Relaxed structures: P63/mmc MgMoN2(10-12) on Pm-3m BaSnO3(100)

2 cells of MgMoN2(10-12) on 4 of BaSnO3(100), with [1-210] along [011]; the film is strained by +0.3% and +0.1% in the plane and +0.1% along its normal. The learned potential PET-MAD placed the film on the substrate, for up to three pairs of terminations. DFT then relaxed up to 6 Å on each side of the interface, with the rest of the substrate held and the rest of the film rigid, and the same atoms of each slab alone.

The interface (20 Ba, 40 Mg, 40 Mo, 80 N, 60 O and 20 Sn atoms), relaxed in r2SCAN+rVV10:
260
Lattice="4.1233 4.1233 0 -8.2465 8.2465 0 0 0 56" pbc="T T F"
O 2.059 2.06 6.659
O -2.065 6.183 6.659
O 2.059 6.183 6.659
O -2.065 10.307 6.659
Ba -4.122 4.122 6.783
Ba 0.001 4.122 6.783
Ba -8.245 8.245 6.783
Ba -4.122 8.245 6.783
O 0 2.06 8.719
Sn 2.06 2.059 8.697
O -2.061 4.122 8.719
O 2.062 4.122 8.719
O -4.123 6.183 8.719
Sn -2.063 6.183 8.697
O 0 6.183 8.719
Sn 2.061 6.183 8.697
O -6.184 8.245 8.719
O -2.061 8.245 8.719
O -4.123 10.306 8.719
Sn -2.063 10.306 8.697
O -2.063 2.062 10.768
O 2.061 2.062 10.768
Ba -0.003 4.12 10.797
Ba 4.121 4.12 10.797
O -6.186 6.185 10.768
O -2.063 6.185 10.768
Ba -4.126 8.244 10.797
Ba -0.002 8.244 10.797
Sn -2.062 2.062 12.831
O 0 2.062 12.831
Sn 2.062 2.062 12.831
O -2.062 4.123 12.831
O 2.062 4.123 12.831
Sn -6.185 6.185 12.831
O -4.123 6.185 12.831
Sn -2.062 6.185 12.831
O 0 6.185 12.831
O -6.185 8.246 12.831
O -2.062 8.246 12.831
O -4.123 10.308 12.831
Ba 0 0 14.893
O -2.062 2.062 14.893
O 2.062 2.062 14.893
Ba -4.123 4.123 14.893
Ba 0 4.123 14.893
O -6.185 6.185 14.893
O -2.062 6.185 14.893
Ba -4.123 8.246 14.893
Sn -2.062 2.062 16.955
O 0 2.062 16.955
Sn 2.062 2.062 16.955
O -2.062 4.123 16.955
O 2.062 4.123 16.955
Sn -6.185 6.185 16.955
O -4.123 6.185 16.955
Sn -2.062 6.185 16.955
O 0 6.185 16.955
O -6.185 8.246 16.955
O -2.062 8.246 16.955
O -4.123 10.308 16.955
Ba 0 0 19.016
O -2.062 2.062 19.016
O 2.062 2.062 19.016
Ba -4.123 4.123 19.016
Ba 0 4.123 19.016
O -6.185 6.185 19.016
O -2.062 6.185 19.016
Ba -4.123 8.246 19.016
O 0.033 2.032 20.965
O 2.092 4.091 20.965
O -4.143 6.195 21.033
O -2.071 8.268 21.033
Sn -2.037 2.038 21.082
O -2.059 4.114 21.122
Sn -6.186 6.187 21.073
Sn -2.08 6.204 21.096
O 0.01 6.183 21.122
O -6.186 8.252 21.149
Sn -6.172 10.297 21.073
O -4.128 10.31 21.149
Ba 0.089 4.035 22.922
O -1.687 1.69 23.09
Ba -4.23 4.232 23.14
O -2.284 6.409 23.133
Ba -8.176 8.178 23.137
O -6.22 6.222 23.178
O 1.979 2.146 23.283
Ba -4.16 8.286 23.337
O -1.96 3.991 24.379
O 0.135 6.084 24.379
Sn -2.091 2.094 25.059
Sn -1.803 5.93 25.064
Sn -6.297 6.301 25.227
O -4.265 6.383 25.338
O -2.256 8.392 25.338
Sn 1.917 2.21 25.392
O -6.346 8.372 25.424
O -4.244 10.474 25.424
O -0.14 2.252 25.795
O 1.876 4.267 25.796
N -2.691 4.89 26.679
N -0.76 6.82 26.679
N -6.099 6.105 27.44
Mo -3.959 6.11 27.398
Mo -1.98 8.087 27.398
Mg -6.204 8.279 27.508
Mg -4.151 10.333 27.508
N -4.045 8.173 27.614
N 1.952 2.176 27.673
Mg -3.172 3.178 27.673
Mg -1.033 5.162 27.792
N -0.136 0.142 27.89
Mo -0.169 2.147 28.059
Mo 1.983 4.299 28.059
N -4.518 4.524 28.688
N -2.465 6.594 28.771
N -1.468 3.514 28.988
N 0.616 5.598 28.988
Mo -5.85 5.856 29.594
Mo -3.788 7.917 29.635
N -5.888 7.949 29.78
N -3.82 10.017 29.78
Mg -7.995 8.001 29.936
Mg -5.936 10.065 29.883
Mg -2.868 4.921 29.986
Mg -0.793 6.997 29.986
N 0.18 1.904 30.105
N 2.226 3.95 30.105
Mo -1.94 1.947 30.312
Mo 0.122 4.008 30.309
N -4.254 6.302 30.92
N -2.174 8.382 30.92
N -3.283 3.289 31.28
N -1.223 5.353 31.284
Mo -5.576 7.639 31.855
Mo -3.51 9.705 31.855
N -5.616 9.745 32.045
N -7.681 7.686 32.051
Mg 0.494 1.573 32.216
Mg 2.556 3.635 32.216
Mg -4.662 4.665 32.217
Mg -2.601 6.726 32.217
N -1.648 1.658 32.399
N 0.414 3.72 32.399
Mo -1.697 3.765 32.595
Mo 0.365 5.826 32.595
N -6.029 6.037 33.156
N -3.968 8.098 33.156
N -3.036 5.096 33.548
N -0.975 7.158 33.548
Mo -7.366 7.371 34.111
Mo -5.304 9.432 34.111
N 0.833 1.232 34.305
N 2.894 3.294 34.305
Mg -1.307 1.312 34.487
Mg 0.755 3.374 34.487
Mg -4.402 6.465 34.488
Mg -2.34 8.527 34.488
N -1.387 3.459 34.671
N 0.675 5.521 34.671
Mo -3.498 3.504 34.866
Mo -1.436 5.566 34.866
N -5.769 7.838 35.427
N -3.707 9.899 35.427
N -2.776 6.897 35.819
N -0.714 8.959 35.819
Mo -7.105 9.171 36.382
Mo -5.044 11.233 36.382
N -0.968 0.972 36.577
N 1.094 3.033 36.577
Mg -1.046 3.113 36.758
Mg 1.016 5.175 36.758
Mg -6.203 6.205 36.759
Mg -4.141 8.266 36.759
N -3.188 3.198 36.942
N -1.126 5.26 36.942
Mo -3.237 5.305 37.137
Mo -1.175 7.366 37.137
N -7.569 7.577 37.699
N -5.508 9.639 37.699
N -4.576 6.636 38.09
N -2.515 8.698 38.09
Mo -0.66 0.664 38.653
Mo 1.402 2.726 38.653
N -0.707 2.773 38.848
N 1.354 4.834 38.848
Mg -2.847 2.853 39.029
Mg -0.785 4.914 39.029
Mg -5.942 8.005 39.03
Mg -3.88 10.067 39.03
N -2.927 4.999 39.213
N -0.865 7.061 39.213
Mo -5.038 5.044 39.408
Mo -2.976 7.106 39.408
N 0.938 1.131 39.97
N 3 3.193 39.97
N -4.316 8.437 40.361
N -2.254 10.499 40.361
Mo -0.399 2.465 40.924
Mo 1.663 4.527 40.924
N -2.508 2.512 41.119
N -0.447 4.574 41.119
Mg -2.586 4.653 41.3
Mg -0.524 6.715 41.3
Mg -7.743 7.745 41.301
Mg -5.681 9.806 41.301
N -4.728 4.738 41.484
N -2.666 6.8 41.484
Mo -4.777 6.845 41.679
Mo -2.715 8.906 41.679
N -0.863 0.871 42.241
N 1.199 2.932 42.241
N -6.117 8.176 42.632
N -4.055 10.238 42.632
Mo -2.2 2.204 43.195
Mo -0.138 4.266 43.195
N -2.247 4.313 43.39
N -0.186 6.374 43.39
Mg 0.765 1.299 43.572
Mg 2.826 3.361 43.572
Mg -4.387 4.393 43.572
Mg -2.325 6.454 43.572
N -4.467 6.539 43.755
N -2.406 8.601 43.755
Mo -6.578 6.582 43.94
Mo -4.516 8.644 43.94
N -0.606 2.672 44.501
N 1.456 4.734 44.501
N -7.909 7.913 44.853
N -5.848 9.975 44.853
Mo -1.933 3.996 45.483
Mo 0.128 6.058 45.483
N -4.06 4.067 45.649
N -1.998 6.128 45.649
Mg -1.071 1.077 45.822
Mg 0.99 3.139 45.822
Mg -4.164 6.237 45.839
Mg -2.102 8.299 45.839
N -6.268 6.277 46.006
N -4.207 8.339 46.006
Mo -6.303 8.372 46.136
Mo -4.241 10.433 46.136
N -2.446 2.45 46.875
N -0.384 4.511 46.875
N 0.589 1.477 47.026
N 2.651 3.538 47.026
Mo -3.853 3.86 47.584
Mo -1.791 5.922 47.584
N -3.814 5.884 48.001
N -1.753 7.946 48.001
Mg -5.991 6.002 48.192
Mg -3.93 8.064 48.192
Mg -0.76 2.829 48.281
Mg 1.301 4.891 48.281
N -6.077 8.148 48.366
Mo -8.191 8.198 48.352
N -4.015 10.209 48.366
Mo -6.13 10.26 48.352
N -0.978 0.983 49.335
N 1.084 3.044 49.335

The strained slab of P63/mmc MgMoN2(10-12) alone (40 Mg, 40 Mo and 80 N atoms), relaxed in r2SCAN+rVV10:
160
Lattice="4.1233 4.1233 0 -8.2465 8.2465 0 0 0 36" pbc="T T F"
N -2.862 4.934 6.556
N -0.8 6.996 6.556
N -6.008 6.019 7.542
Mo -3.896 5.969 7.54
Mo -1.834 8.03 7.54
N -3.946 8.081 7.542
Mg -3.044 3.054 7.567
Mg -0.982 5.116 7.568
Mg -6.103 8.176 7.684
Mg -4.041 10.237 7.684
N -0.038 0.05 7.889
N 2.023 2.112 7.889
Mo -0.01 2.083 8.271
Mo 2.052 4.145 8.271
N -4.434 4.444 8.844
N -2.372 6.506 8.844
N -1.414 3.488 9.036
N 0.647 5.549 9.036
Mo -5.793 5.804 9.732
Mo -3.731 7.865 9.732
N -5.827 7.899 9.881
N -3.765 9.961 9.881
Mg -7.934 7.945 10.037
Mg -5.872 10.007 10.037
Mg -2.773 4.845 10.055
Mg -0.711 6.907 10.055
N 0.212 1.862 10.234
N 2.274 3.923 10.234
Mo -1.913 1.925 10.41
Mo 0.149 3.987 10.41
N -4.195 6.267 11.028
N -2.133 8.328 11.028
N -3.243 3.254 11.389
N -1.181 5.316 11.389
Mo -5.523 7.596 11.958
Mo -3.461 9.657 11.958
N -7.63 7.641 12.151
N -5.569 9.703 12.151
Mg 0.54 1.533 12.322
Mg 2.602 3.594 12.322
Mg -4.617 4.624 12.322
Mg -2.555 6.686 12.322
N -1.602 1.618 12.505
N 0.46 3.679 12.505
Mo -1.651 3.724 12.701
Mo 0.41 5.786 12.701
N -5.984 5.996 13.262
N -3.922 8.058 13.262
N -2.991 5.056 13.654
N -0.929 7.117 13.654
Mo -7.321 7.33 14.217
Mo -5.259 9.392 14.217
N 0.878 1.192 14.411
N 2.94 3.254 14.411
Mg -1.261 1.272 14.593
Mg 0.801 3.334 14.593
Mg -4.356 6.425 14.593
Mg -2.295 8.486 14.593
N -1.341 3.419 14.776
N 0.72 5.48 14.776
Mo -3.452 3.463 14.972
Mo -1.39 5.525 14.972
N -5.723 7.797 15.533
N -3.661 9.859 15.533
N -4.792 4.795 15.925
N -2.73 6.857 15.925
Mo -7.06 9.131 16.488
Mo -4.998 11.193 16.488
N -0.922 0.931 16.682
N 1.139 2.993 16.682
Mg -1 3.073 16.864
Mg 1.061 5.135 16.864
Mg -6.157 6.164 16.864
Mg -4.095 8.226 16.864
N -3.142 3.158 17.047
N -1.08 5.219 17.047
Mo -3.191 5.264 17.243
Mo -1.13 7.326 17.243
N -7.524 7.537 17.804
N -5.462 9.598 17.804
N -4.531 6.596 18.196
N -2.469 8.658 18.196
Mo -0.614 0.624 18.759
Mo 1.448 2.685 18.759
N -0.662 2.732 18.953
N 1.4 4.794 18.953
Mg -2.801 2.812 19.135
Mg -0.739 4.874 19.135
Mg -5.896 7.965 19.136
Mg -3.835 10.027 19.136
N -2.881 4.959 19.318
N -0.82 7.02 19.318
Mo -4.992 5.003 19.514
Mo -2.93 7.065 19.514
N 0.984 1.091 20.075
N 3.045 3.152 20.075
N -6.332 6.335 20.467
N -4.27 8.397 20.467
Mo -0.353 2.425 21.03
Mo 1.708 4.486 21.03
N -2.462 2.471 21.224
N -0.401 4.533 21.224
Mg -2.54 4.613 21.406
Mg -0.479 6.675 21.406
Mg -7.697 7.704 21.407
Mg -5.636 9.766 21.407
N -4.682 4.698 21.589
N -2.621 6.76 21.589
Mo -4.731 6.804 21.785
Mo -2.67 8.866 21.785
N -0.817 0.83 22.346
N 1.244 2.892 22.346
N -6.071 8.136 22.738
N -4.009 10.198 22.738
Mo -2.154 2.164 23.301
Mo -0.093 4.225 23.301
N -2.202 4.272 23.495
N -0.14 6.334 23.495
Mg 0.81 1.259 23.678
Mg 2.872 3.32 23.678
Mg -4.341 4.352 23.677
Mg -2.28 6.414 23.677
N -4.421 6.499 23.86
N -2.36 8.56 23.86
Mo -6.532 6.542 24.045
Mo -4.471 8.603 24.045
N -0.56 2.632 24.606
N 1.502 4.693 24.606
N -7.864 7.873 24.959
N -5.802 9.934 24.959
Mo -1.888 3.956 25.588
Mo 0.174 6.018 25.588
N -4.014 4.026 25.754
N -1.953 6.088 25.754
Mg -1.026 1.037 25.927
Mg 1.036 3.098 25.927
Mg -4.118 6.196 25.944
Mg -2.056 8.258 25.944
N -6.223 6.237 26.112
N -4.161 8.299 26.112
Mo -6.257 8.331 26.241
Mo -4.196 10.393 26.241
N -2.4 2.409 26.981
N -0.338 4.471 26.981
N 0.635 1.436 27.131
N 2.696 3.498 27.131
Mo -3.807 3.82 27.689
Mo -1.745 5.882 27.689
N -3.769 5.844 28.107
N -1.707 7.905 28.107
Mg -5.946 5.962 28.298
Mg -3.884 8.023 28.298
Mg -0.715 2.789 28.386
Mg 1.347 4.85 28.386
N -6.031 8.107 28.472
Mo -8.146 8.158 28.457
Mo -6.084 10.219 28.457
N -3.97 10.169 28.472
N -0.932 0.942 29.441
N 1.13 3.004 29.441

The interface (20 Ba, 40 Mg, 40 Mo, 80 N, 60 O and 20 Sn atoms), relaxed in r2SCAN+rVV10:
260
Lattice="4.1233 4.1233 0 -8.2465 8.2465 0 0 0 57.6" pbc="T T F"
O -0.001 2.059 6.932
O -2.059 4.122 6.932
O 2.064 4.122 6.932
O -4.124 6.182 6.932
O -0.001 6.182 6.932
O -6.182 8.245 6.932
O -2.059 8.245 6.932
O -4.124 10.306 6.932
Sn 2.06 2.06 6.951
Sn -2.063 6.184 6.951
Sn 2.06 6.184 6.951
Sn -2.063 10.307 6.951
Ba -0.002 4.12 8.924
Ba -4.125 8.243 8.924
Ba -0.002 8.243 8.924
Ba -4.125 12.366 8.924
O 2.062 2.061 8.977
O -2.062 6.184 8.977
O 2.062 6.184 8.977
O -2.062 10.307 8.977
O 0.001 2.061 11.033
O -2.059 4.122 11.034
O 2.064 4.122 11.034
O -4.122 6.184 11.033
Sn -2.061 6.183 11.039
O 0.001 6.184 11.033
Sn 2.062 6.183 11.039
O -6.183 8.245 11.034
O -2.059 8.245 11.034
Sn -6.184 10.306 11.039
O -4.123 10.308 11.033
Sn -2.061 10.306 11.039
Ba 0 0 13.094
O -2.062 2.062 13.094
O 2.062 2.062 13.094
Ba -4.123 4.123 13.094
Ba 0 4.123 13.094
O -6.185 6.185 13.094
O -2.062 6.185 13.094
Ba -4.123 8.246 13.094
Sn -2.062 2.062 15.155
O 0 2.062 15.155
Sn 2.062 2.062 15.155
O -2.062 4.123 15.155
O 2.062 4.123 15.155
Sn -6.185 6.185 15.155
O -4.123 6.185 15.155
Sn -2.062 6.185 15.155
O 0 6.185 15.155
O -6.185 8.246 15.155
O -2.062 8.246 15.155
O -4.123 10.308 15.155
Ba 0 0 17.217
O -2.062 2.062 17.217
O 2.062 2.062 17.217
Ba -4.123 4.123 17.217
Ba 0 4.123 17.217
O -6.185 6.185 17.217
O -2.062 6.185 17.217
Ba -4.123 8.246 17.217
Sn -2.062 2.062 19.279
O 0 2.062 19.279
Sn 2.062 2.062 19.279
O -2.062 4.123 19.279
O 2.062 4.123 19.279
Sn -6.185 6.185 19.279
O -4.123 6.185 19.279
Sn -2.062 6.185 19.279
O 0 6.185 19.279
O -6.185 8.246 19.279
O -2.062 8.246 19.279
O -4.123 10.308 19.279
O -2.081 2.08 21.343
O 2.059 2.061 21.346
Ba 0.008 4.113 21.325
Ba 4.122 4.123 21.323
O -2.019 6.14 21.345
O -6.208 6.208 21.319
Ba 0.003 8.242 21.319
Ba -4.138 8.26 21.312
O -4.139 6.188 23.308
O -2.068 8.26 23.307
O -0.009 2.058 23.38
Sn 2.052 2.069 23.434
O 2.061 4.128 23.377
Sn -2.073 6.194 23.397
Sn 2.077 6.164 23.423
O -6.186 8.246 23.388
O -4.125 10.307 23.388
Sn -2.066 10.31 23.384
O -2.068 4.099 23.477
O 0.02 6.185 23.475
Ba -4.101 8.221 25.302
Ba -0.071 8.311 25.337
Ba -0.065 4.179 25.367
O -2.179 6.302 25.386
O -2.043 10.289 25.443
Ba -4.05 12.291 25.361
O 2.2 6.035 25.528
O -6.18 10.302 25.457
Mg 1.998 6.224 27.422
N -1.997 4.104 27.705
N -0.004 6.082 27.71
Mo -3.081 5.029 28.78
N -3.081 7.162 28.788
Mo -0.944 7.161 28.778
N -1.059 9.262 28.76
Mg -0.168 4.255 28.942
Mg -5.267 7.269 28.915
Mg -3.189 9.347 28.92
N -5.384 9.465 29.114
N -3.332 11.537 29.097
Mo 0.826 1.209 29.493
Mo 2.872 3.256 29.493
N -1.511 5.594 30.052
N 0.503 7.702 30.103
N -0.512 2.58 30.318
N 1.502 4.593 30.318
Mo -2.872 6.952 30.953
Mo -0.829 9.033 30.97
N -4.973 6.999 31.11
N -2.919 9.053 31.111
Mg -1.915 3.904 31.252
Mg 0.177 5.996 31.253
Mg -5.017 9.097 31.264
Mg -2.96 11.164 31.262
N -7.174 9.184 31.455
N -5.102 11.255 31.455
Mo 3.069 5.136 31.635
Mo 1.025 3.057 31.658
N -3.341 5.362 32.257
N -1.282 7.42 32.257
N -0.319 4.4 32.618
N 1.739 6.465 32.619
Mo -4.666 6.688 33.189
Mo -2.608 8.747 33.189
N -4.713 8.793 33.385
N -2.65 10.854 33.384
Mg -1.697 5.774 33.553
Mg 0.364 7.836 33.553
Mg -6.849 8.868 33.552
Mg -4.787 10.929 33.552
N 1.318 2.768 33.736
N 3.379 4.829 33.736
Mo -0.793 2.812 33.931
Mo 1.268 4.874 33.931
N -3.064 7.146 34.492
N -1.002 9.208 34.492
N -2.133 4.144 34.884
N -0.071 6.206 34.884
Mo -4.401 8.48 35.447
Mo -2.339 10.542 35.447
N -6.51 8.527 35.642
N -4.448 10.588 35.642
Mg 1.659 2.422 35.823
Mg 3.72 4.484 35.823
Mg -3.498 5.513 35.824
Mg -1.436 7.575 35.824
N -0.483 2.507 36.007
N 1.578 4.569 36.007
Mo -0.532 4.613 36.202
Mo 1.529 6.675 36.202
N -4.865 6.886 36.764
N -2.803 8.947 36.764
N -1.872 5.945 37.155
N 0.19 8.007 37.155
Mo -6.202 8.219 37.718
Mo -4.14 10.281 37.718
N 1.997 2.081 37.913
N 4.059 4.143 37.913
Mg -0.142 2.161 38.094
Mg 1.919 4.223 38.094
Mg -3.237 7.314 38.095
Mg -1.176 9.376 38.095
N -0.223 4.308 38.278
N 1.839 6.369 38.278
Mo -2.333 4.353 38.473
Mo -0.272 6.414 38.473
N -4.604 8.686 39.035
N -2.543 10.748 39.035
N -3.673 5.684 39.426
N -1.611 7.746 39.426
Mo -5.941 10.02 39.989
Mo -3.879 12.082 39.989
N 0.196 1.82 40.184
N 2.258 3.882 40.184
Mg 0.119 3.962 40.366
Mg 2.18 6.024 40.366
Mg -5.038 7.053 40.366
Mg -2.977 9.115 40.366
N -2.023 4.047 40.549
N 0.038 6.109 40.549
Mo -2.072 6.153 40.745
Mo -0.011 8.215 40.745
N -6.405 8.426 41.306
N -4.343 10.487 41.306
N -3.412 7.485 41.697
N -1.35 9.547 41.697
Mo 0.505 1.513 42.26
Mo 2.566 3.574 42.26
N 0.457 3.621 42.455
N 2.519 5.683 42.455
Mg -1.682 3.701 42.637
Mg 0.379 5.763 42.637
Mg -4.777 8.854 42.637
Mg -2.716 10.916 42.637
N -1.763 5.848 42.82
N 0.299 7.909 42.82
Mo -3.873 5.893 43.016
Mo -1.812 7.954 43.016
N -6.144 10.226 43.577
N -4.083 12.288 43.577
N -5.213 7.224 43.969
N -3.151 9.286 43.969
Mo 0.766 3.314 44.532
Mo 2.827 5.375 44.532
N -1.344 3.361 44.726
N 0.718 5.422 44.726
Mg -1.421 5.502 44.908
Mg 0.64 7.564 44.908
Mg -6.578 8.593 44.908
Mg -4.517 10.655 44.908
N -3.564 5.587 45.091
N -1.502 7.649 45.091
Mo -3.613 7.691 45.276
Mo -1.551 9.753 45.276
N 0.298 1.72 45.837
N 2.36 3.782 45.837
N -4.944 9.023 46.189
N -2.882 11.084 46.189
Mo -1.03 3.044 46.819
Mo 1.032 5.106 46.819
N -1.095 5.176 46.985
N 0.967 7.238 46.985
Mg 1.894 2.187 47.158
Mg 3.956 4.248 47.158
Mg -3.26 5.285 47.175
Mg -1.198 7.346 47.175
N -3.303 7.387 47.342
N -1.241 9.448 47.342
Mo -5.399 7.42 47.472
Mo -3.338 9.481 47.472
N 0.52 3.559 48.211
N 2.581 5.621 48.211
N -6.754 8.771 48.362
N -4.692 10.833 48.362
Mo -0.887 4.97 48.92
Mo 1.174 7.032 48.92
N -2.911 4.932 49.337
N -0.849 6.994 49.337
Mg -3.026 7.112 49.528
Mg -0.964 9.173 49.528
Mg 0.143 1.877 49.617
Mg 2.205 3.939 49.617
N -5.173 7.195 49.703
Mo -5.226 9.307 49.688
N -3.112 9.257 49.703
Mo -3.165 11.369 49.688
N 1.988 2.092 50.671
N 4.049 4.154 50.671
